Relaxed structures: amorphous Si78Y9Ca7Sr6 oxynitride with 17% N

A learned potential made each cell by melting and quenching, and DFT then relaxed it at 0 K.

A cell of the glass, with its volume free (Ca3N11O53Si30Sr2Y3), relaxed in r2SCAN+rVV10:
102
Lattice="11.35 0 0 0 11.35 0 0 0 11.35" pbc="T T T"
Si 9.937 6.067 0.123
N 1.875 3.439 0.513
O 6.318 1.868 0.624
Si 5.264 3.135 0.621
O 8.63 5.382 0.71
O 6.211 4.485 0.857
O 5.815 9.221 0.851
O 1.912 0.483 0.974
O 10.535 7.179 1.129
Si 7.646 4.576 1.683
O 2.482 9.077 1.679
O 4.247 2.971 1.8
O 8.252 0.28 1.862
Si 7.341 1.614 1.883
O 10.996 2.567 1.931
Si 1.205 3.031 1.997
N 8.301 3.012 1.991
N 9.137 9.181 2.13
Si 2.34 0.406 2.55
Si 10.19 8 2.565
O 1.187 4.424 2.799
O 3.88 0.249 2.901
Si 9.767 2.998 2.897
Ca 5.036 9.489 2.885
O 1.97 1.96 3.002
N 7.47 5.496 3.129
Si 8.511 10.392 3.066
Si 1.842 9.098 3.166
O 6.477 1.572 3.309
N 0.423 8.188 3.29
O 9.895 4.518 3.421
O 1.429 10.716 3.422
O 2.905 6.153 3.585
Y 4.289 2.38 3.78
Si 5.927 5.704 3.808
N 5.313 7.212 3.851
N 7.02 10.308 3.872
N 9.731 7.05 3.977
O 5.265 4.314 4.131
Si 1.835 5.085 4.086
Si 8.897 5.609 4.096
O 9.615 10.943 4.224
O 9.79 2.135 4.256
N 2.995 8.763 4.35
Si 6.694 0.421 4.538
Si 3.739 7.267 4.459
Si 11.3 7.265 4.673
O 2.644 3.876 4.89
O 0.714 5.828 4.964
O 5.217 0.659 5.216
Si 9.462 0.871 5.209
N 7.818 0.971 5.73
O 8.553 5.256 5.663
O 0.071 8.077 6.037
O 3.73 6.796 6.051
Ca 1.913 9.884 6.097
O 3.492 1.94 6.409
O 6.109 5.703 6.391
Si 2.838 3.438 6.456
O 10.412 0.954 6.553
Si 4.581 0.722 6.739
Si 7.478 4.913 6.827
O 7.172 3.34 6.913
O 1.36 3.436 7.018
Si 4.591 5.853 7.058
O 3.915 10.684 7.107
Si 7.342 1.755 7.177
O 3.905 4.386 7.189
O 5.866 1.195 7.639
Sr 5.764 8.819 7.752
O 0.671 9.661 7.877
Y 10.732 7.666 8.039
Si 10.153 1.439 8.12
O 11.345 5.56 8.132
O 8.478 7.954 8.104
O 8.519 1.494 8.281
Si 0.576 4.078 8.302
O 7.928 5.382 8.307
O 4.746 6.613 8.43
O 10.778 2.883 8.497
O 10.753 0.295 9.141
Si 8.078 6.775 9.153
Si 0.294 10.284 9.288
N 1.804 4.134 9.514
O 6.077 9.916 9.716
O 2.692 1.515 9.964
O 9.499 6.706 10.04
O 11.035 9.001 10.089
O 1.692 10.498 10.148
O 6.916 7.127 10.169
Si 2.755 3.048 10.442
O 3.879 8.469 10.502
O 4.375 3.46 10.607
Ca 4.839 6.371 10.602
Si 2.652 0.209 10.915
Si 4.998 9.631 10.875
Si 1.329 4.86 11.025
O 4.112 10.997 11.143
O 11.083 4.987 11.188
O 2.142 6.226 11.247
Y 1.793 8.33 11.215
Sr 8.046 9.303 11.192

A cell of the glass, with its volume free (Ca2N10O51Si28Sr2Y4), relaxed in r2SCAN+rVV10:
97
Lattice="11.1867 0 0 0 11.1867 0 0 0 11.1867" pbc="T T T"
O 6.327 5.722 0.015
Y 9.805 7.713 0.07
O 1.572 10.646 0.246
O 2.517 3.281 0.401
O 2.014 5.827 0.617
Y 7.456 10.364 0.561
O 7.676 7.955 0.778
N 4.969 7.997 0.869
O 6.015 0.709 1.01
Si 6.365 7.065 0.992
O 1.957 8.316 1.13
O 9.695 9.95 1.226
Si 1.432 6.845 1.737
Si 2.116 11.138 1.685
O 3.722 10.902 1.82
O 1.702 1.492 1.868
Si 2.696 2.828 1.94
Sr 10.667 3.089 1.923
N 10.963 6.637 1.932
Si 4.939 0.824 2.159
N 4.299 2.388 2.448
O 8.919 4.781 2.351
O 6.536 6.218 2.369
Y 6.81 3.988 2.758
Si 9.619 10.412 2.754
Si 9.733 6.094 2.912
Y 3.781 8.512 2.947
O 8.034 10.751 2.946
O 10.58 0.593 3.05
O 1.62 10.298 2.995
O 2.313 6.858 3.088
N 2.289 3.79 3.249
O 8.704 7.34 3.276
O 5.562 0.214 3.545
O 7.487 2.092 3.51
Si 7.16 6.998 3.703
Si 7.107 0.591 3.903
Si 3.841 3.365 3.926
O 10.445 9.59 3.925
N 5.981 8.091 4.045
Si 0.406 10.778 3.987
N 5.034 4.525 4.11
O 10.191 5.533 4.451
Ca 1.463 5.56 4.699
N 7.385 5.579 4.734
O 3.601 8.35 5.093
O 1.02 0.146 5.315
O 3.766 2.416 5.258
O 7.325 0.131 5.425
Si 5.838 5.139 5.44
Si 8.905 5.299 5.515
Si 5.122 8.061 5.501
O 8.331 8.938 6.03
O 8.971 3.821 6.113
O 10.863 2.132 6.246
O 5.194 6.486 6.197
O 2.403 4.413 6.314
Si 7.165 10.045 6.409
O 6.196 3.949 6.488
O 5.745 9.234 6.472
Si 3.029 2.955 6.614
Si 0.74 0.97 6.725
O 9.076 6.394 6.66
O 2.088 1.775 7.128
Si 9.805 2.915 7.184
Si 8.86 7.894 7.172
O 4.098 3.238 7.839
O 1.351 7.085 7.799
O 10.223 8.386 7.831
O 0.244 0.061 7.879
O 8.874 1.826 7.93
Si 5.709 3.382 7.914
Ca 3.042 5.879 7.901
N 7.418 10.644 7.99
O 7.595 7.895 8.242
O 10.509 3.875 8.251
O 6.362 2.008 8.409
Si 7.658 1.04 8.675
Si 0.147 7.528 8.746
O 6.068 4.627 8.9
Si 7.407 9.294 9.044
O 4.912 7.093 9.406
O 1.484 4.645 9.476
Si 10.948 4.668 9.626
N 10.479 6.294 9.621
Si 5.351 5.597 9.939
Sr 10.516 11.029 9.885
N 0.46 8.654 10.033
O 6.019 9.378 9.965
O 3.286 9.059 10.144
O 8.642 9.373 10.072
O 8.049 0.757 10.214
O 3.897 4.95 10.196
Si 4.74 8.41 10.437
Si 2.415 4.668 10.788
O 10.657 3.773 10.929
Si 1.808 9.083 10.854

A cell of the glass, with its volume free (Ca3N11O52Si29Sr3Y3), relaxed in r2SCAN+rVV10:
101
Lattice="11.1235 0 0 0 11.1235 0 0 0 11.1235" pbc="T T T"
O 5.358 8.943 0.03
N 10.876 7.323 0.19
N 7.937 7.877 0.182
O 7.462 2.35 0.312
O 2.288 6.212 0.377
O 2.382 2.302 0.457
O 10.837 4.43 0.496
Si 6.862 9.243 0.468
O 11.07 1.046 0.586
O 2.022 8.771 0.718
Ca 4.378 7.162 0.841
Si 9.443 7.671 1.07
O 5.579 0.75 1.164
Si 1.457 1.283 1.241
Ca 5.989 3.714 1.497
Sr 9.587 2.723 1.608
O 2.243 11.079 1.752
O 9.278 6.285 2.007
O 9.475 8.931 2.096
Si 2.119 9.515 2.115
N 6.899 9.648 2.192
Si 6.223 0.062 2.484
O 0.889 1.98 2.63
O 3.487 8.878 2.777
O 7.474 1.103 2.887
O 6.866 5.671 2.894
O 0.873 9.166 3.091
Si 8.249 9.141 3.177
Si 8.364 6.163 3.324
O 4.596 6.662 3.519
O 5.237 0.145 3.797
O 3.033 2.855 3.848
N 5.338 3.997 3.911
O 8.05 7.659 3.865
Si 1.692 2.042 4.028
Si 5.721 5.582 4.138
Si 3.627 7.849 4.054
Si 8.201 0.676 4.295
O 9.523 1.632 4.275
O 8.898 4.946 4.309
O 2.139 7.308 4.397
N 8.528 10.19 4.448
Si 0.856 8.319 4.485
O 2.023 0.572 4.636
O 10.648 7.477 4.817
Si 4.19 3.342 4.884
O 0.66 2.768 5.043
Si 5.478 0.664 5.311
O 4.22 8.644 5.285
O 7.088 1.081 5.469
Si 10.516 1.918 5.552
O 6.123 6.118 5.634
O 1.128 9.421 5.639
O 4.732 2.026 5.734
Si 9.146 4.524 5.912
Si 1.442 10.978 5.977
O 3.532 4.224 6.063
O 11.026 0.54 6.231
O 9.602 2.921 6.413
Si 10.156 6.974 6.354
O 8.449 7.063 6.426
N 10.478 5.357 6.547
O 5.059 10.776 6.491
Si 4.963 9.129 6.621
Y 8.403 9.353 6.622
O 6.438 8.611 6.721
N 7.83 4.534 6.973
Si 7.172 6.103 6.957
O 10.411 8.287 7.234
O 2.266 10.991 7.3
O 3.091 6.317 7.449
Si 3.459 4.723 7.599
Sr 6.691 2.361 7.724
O 4.027 8.781 7.911
O 8.066 11.088 8.012
O 5.016 4.628 8.255
Ca 0.643 9.577 8.405
Y 10.057 4.182 8.475
O 2.565 3.869 8.595
N 6.784 6.55 8.636
Si 3.235 7.48 8.59
O 8.415 8.717 8.969
O 10.54 2.228 9.399
Si 5.517 5.704 9.422
N 1.906 8.013 9.396
Si 8.437 10.344 9.399
Sr 3.644 10.991 9.385
O 0.453 5.391 9.466
O 4.285 6.775 9.639
O 5.649 1.362 9.677
Si 8.068 7.182 9.674
O 10.018 10.693 9.714
O 1.342 0.22 9.764
N 9.048 5.813 9.851
Si 11.036 0.845 10.042
Y 1.887 4.2 10.618
Si 10.513 5.74 10.684
N 7.457 10.676 10.746
Si 6.587 1.062 10.946
O 5.628 5.156 10.946
Si 1.454 7.525 10.943

A cell of the glass, with its volume free (Ca3N11O53Si30Sr2Y3), relaxed in r2SCAN+rVV10:
102
Lattice="11.1628 0 0 0 11.1628 0 0 0 11.1628" pbc="T T T"
O 9.77 7.037 0.005
N 7.406 8.235 0.043
Si 8.221 6.816 0.403
Si 3.425 2.177 0.55
Si 7.708 3.973 0.556
Y 2.912 6.021 0.638
Si 10.995 7.862 0.643
O 1.127 6.985 0.7
O 9.307 3.685 0.887
O 0.427 3.115 1.127
Si 7.302 9.608 1.149
N 3.033 3.694 1.177
O 8.452 10.722 1.201
Sr 1.715 10.634 1.325
O 3.453 1.176 1.894
O 7.006 4.024 2.036
O 8.119 6.606 2.034
O 3.782 7.327 2.015
O 10.558 8.366 2.134
Si 1.646 3.595 2.158
O 1.53 5.174 2.625
N 6.717 8.867 2.574
Ca 10.157 2.175 2.77
O 11.087 0.193 2.853
O 5.754 1.947 3.082
Si 7.496 7.481 3.225
O 2.479 9.453 3.195
Si 4.358 1.115 3.269
Si 3.267 8.072 3.349
O 4.945 10.773 3.288
Si 6.476 3.351 3.387
O 1.166 2.738 3.455
Si 10.42 7.981 3.699
Si 5.764 9.529 3.826
O 5.325 4.215 4.116
Si 1.313 5.816 4.126
O 11.003 6.532 4.099
O 8.831 7.893 4.124
O 6.534 6.756 4.321
O 2.343 7.064 4.253
Si 10.893 10.806 4.347
O 7.794 3.214 4.414
N 4.57 8.455 4.486
O 3.451 1.333 4.571
O 11.079 9.181 4.564
O 9.295 11.116 4.683
O 6.864 9.851 4.946
O 0.722 0.385 5.395
N 1.594 4.741 5.4
Si 5.294 7.243 5.489
Y 1.711 2.36 5.644
Sr 2.872 10.278 5.588
Si 5.191 4.477 5.712
Si 8.122 10.548 5.655
Si 8.063 3.931 5.909
O 9.309 4.907 6.008
N 4.245 5.876 5.955
O 6.705 4.811 6.215
O 7.415 0.647 6.327
Ca 8.129 6.904 6.256
O 4.578 3.146 6.412
Si 2.668 5.4 6.518
O 6.129 7.719 6.72
O 8.791 9.499 6.702
O 8.095 2.941 7.166
O 1.71 6.522 7.315
O 0.078 2.57 7.571
Si 7.681 1.467 7.676
O 2.776 4.265 7.719
O 3.137 8.8 7.696
Ca 10.865 4.832 7.753
Si 3.825 2.969 7.898
N 2.97 1.53 7.976
O 8.95 7.397 8.227
Si 1.937 7.793 8.241
O 9.168 0.963 8.302
Si 8.673 8.946 8.252
O 0.576 8.62 8.412
Si 10.702 1.514 8.646
N 6.547 1.19 8.838
O 7.234 9.53 8.782
N 0.63 0.212 9.016
O 4.929 3.439 9.009
Si 2.358 0.655 9.317
O 9.623 9.815 9.277
Si 3.598 9.006 9.35
Si 0.076 9.809 9.426
O 2.694 7.555 9.688
O 5.045 8.411 9.702
Si 5.873 2.359 9.844
N 3 10.384 9.947
O 11.031 4.58 9.973
Si 6.441 9.067 10.097
O 10.278 2.064 10.21
Y 8.178 0.686 10.458
O 2.236 1.586 10.729
N 7.232 2.752 10.752
O 4.798 1.856 10.967
Si 10.615 3.491 11.018
O 7.602 5.439 10.993
O 0.222 9.266 10.981
O 6.276 10.348 11.16

A cell of the glass, with its volume free (Ca2N10O51Si28Sr2Y4), relaxed in r2SCAN+rVV10:
97
Lattice="11.062 0 0 0 11.062 0 0 0 11.062" pbc="T T T"
Si 10.482 2.245 0.128
O 9.394 3.466 0.08
O 9.848 0.731 0.248
O 7.359 1.505 0.385
O 2.346 4.441 0.569
O 8.957 6.96 0.741
N 6.952 5.034 0.985
O 1.567 10.582 1.085
Si 8.423 0.534 1.234
O 7.965 10.1 1.179
N 0.325 2.574 1.525
Si 7.765 6.37 1.686
Si 1.283 3.967 1.757
O 0.437 5.378 1.829
Ca 4.704 5.529 1.999
Y 8.543 3.565 2.104
O 6.564 7.323 2.348
O 10.902 8.988 2.326
N 8.818 1.324 2.627
Si 0.994 10.114 2.553
N 8.655 5.768 3.034
N 1.995 3.216 3.122
Y 10.641 6.936 3.098
O 0.607 0.464 3.237
Si 0.555 2.137 3.328
O 2.183 9.297 3.353
N 4.22 7.33 3.55
O 4.542 4.121 3.639
O 7.108 2.948 3.705
O 10.332 3.292 3.742
Si 5.842 7.557 3.843
Si 7.948 1.585 4.001
Si 2.875 8.068 4.172
Si 3.199 3.528 4.253
O 6.987 0.363 4.447
O 1.586 6.94 4.397
Si 8.227 6.059 4.636
O 6.294 8.902 4.623
O 6.595 6.319 4.749
O 0.918 2.024 5.062
O 11.017 5.154 5.228
O 9.186 7.269 5.159
O 8.929 2.062 5.289
O 3.703 2.347 5.325
Si 9.848 3.704 5.284
O 2.635 4.616 5.333
Ca 6.058 3.803 5.379
Si 6.815 10.178 5.442
O 8.496 4.664 5.493
Si 1.455 5.675 5.495
O 3.105 8.581 5.7
O 2.647 0.072 6.197
O 8.239 9.995 6.223
Si 3.13 1.564 6.632
Si 0.517 2.113 6.584
O 5.781 10.65 6.619
O 6.671 2.064 6.81
O 10.421 3.232 6.787
Si 2.674 9.642 6.81
O 1.856 6.206 6.991
O 10.933 0.685 7.118
Y 8.669 0.993 7.222
Y 9.107 8.221 7.155
Si 5.777 0.944 7.539
N 1.114 9.259 7.516
N 1.877 2.303 7.56
O 7.166 7.497 7.625
O 4.646 6.212 7.68
O 4.276 1.451 7.754
O 3.788 9.588 7.986
Si 3.055 6.1 8.104
Si 0.25 10.582 8.227
Si 5.969 6.89 8.484
O 9.827 10.019 8.555
O 10.731 7.193 8.673
Si 1.037 8.045 8.779
O 6.504 0.67 8.982
O 2.802 4.754 8.985
O 8.745 1.89 9.1
N 2.629 7.434 9.07
Si 1.706 1.904 9.239
Si 3.83 8.672 9.316
N 1.352 0.225 9.414
O 6.626 5.748 9.417
O 5.275 7.988 9.497
O 6.546 3.235 9.785
Si 7.344 1.828 9.863
O 0.39 2.649 9.873
O 3.016 2.418 10.08
O 0.866 8.898 10.222
Si 3.24 4.001 10.355
Sr 10.443 5.441 10.444
O 3.376 9.63 10.54
Si 6.323 4.63 10.55
Si 1.845 10.173 10.645
O 4.676 4.578 10.831
Sr 9.569 9.143 11.033

A cell of the glass, with its volume free (Ca3N11O53Si30Sr2Y3), relaxed in r2SCAN+rVV10:
102
Lattice="11.0023 0 0 0 11.0023 0 0 0 11.0023" pbc="T T T"
O 7.324 7.62 0.288
Si 2.992 0.256 0.411
O 0.033 9.271 0.506
O 3.977 7.49 0.615
O 4.494 0.711 0.813
N 9.567 0.533 0.94
O 1.911 1.363 0.93
O 8.078 2.995 0.929
Si 8.131 1.327 1.011
O 2.904 9.775 1.154
O 0.079 5.443 1.299
O 8.315 5.401 1.262
O 2.571 4.761 1.351
O 5.668 9.322 1.421
Si 4.158 8.729 1.599
O 4.97 3.103 1.728
Si 6.919 8.309 1.689
Si 5.263 1.475 2.007
Si 9.675 5.709 2.061
Si 1.444 5.625 2.211
O 1.738 7.189 2.246
Si 3.62 3.926 2.262
N 6.921 1.19 2.444
O 8.115 9.14 2.367
Si 1.467 1.75 2.457
O 9.753 7.211 2.571
Y 0.908 9.196 2.586
O 6.422 7.147 2.742
O 0.092 2.578 2.81
N 2.701 2.754 3.116
O 1.289 0.324 3.203
Sr 7.285 3.782 3.199
O 4.257 5.078 3.199
O 3.92 8.784 3.229
O 9.577 4.652 3.331
O 4.601 1.091 3.47
Si 9.133 8.448 3.467
O 1.094 4.947 3.655
Si 10.912 3.833 3.918
Si 7.003 0.469 4.108
N 10.405 9.269 4.115
Si 3.652 2.099 4.356
Si 6.619 6.966 4.394
O 5.975 10.236 4.396
O 8.48 10.995 4.386
Y 10.505 0.535 4.574
O 8.094 7.715 4.561
Si 4.738 9.195 4.587
Si 4.763 4.889 4.746
N 6.365 5.377 4.879
O 4.653 3.233 4.952
O 5.511 7.901 5.164
O 2.729 1.25 5.372
O 6.896 1.553 5.417
N 10.615 3.101 5.357
O 3.57 9.727 5.598
O 3.728 5.594 5.71
Si 3.171 0.064 6.406
Sr 8.696 9.031 6.527
O 10.383 10.885 6.61
O 8.388 3.197 6.844
Si 7.474 1.849 6.949
Si 10.05 3.443 6.895
O 8.204 6.421 6.925
O 4.455 0.662 7.112
Si 3.244 5.29 7.243
O 2.644 3.8 7.304
O 2.062 6.398 7.348
O 10.615 7.467 7.37
O 1.955 0.01 7.488
Ca 6.635 4.942 7.567
O 6.207 2.358 7.837
O 10.651 2.208 7.865
N 10.272 4.827 7.883
Si 9.46 6.363 7.862
N 8.311 0.704 8.011
Si 10.073 0.655 7.983
O 4.497 5.533 8.237
Si 1.03 7.257 8.194
Si 5.129 1.263 8.464
Y 2.097 2.35 8.672
O 6.655 7.969 8.829
N 1.673 8.61 8.87
Si 1.441 10.218 8.893
O 5.946 10.914 8.93
N 10.896 10.92 9.305
Si 7.489 0.017 9.437
O 4.109 2.011 9.399
O 9.068 7.008 9.359
Si 10.983 4.714 9.483
O 0.635 6.263 9.532
Si 7.905 8.092 9.799
O 1.133 3.712 9.874
O 2.543 10.965 9.901
O 7.009 4.76 9.988
Ca 5.365 6.533 10.045
N 8.512 9.714 9.95
O 9.671 4.332 10.355
O 7.224 1.022 10.688
Si 10.017 10.371 10.82
Si 8.191 4.35 10.968
Ca 1.727 7.654 10.96
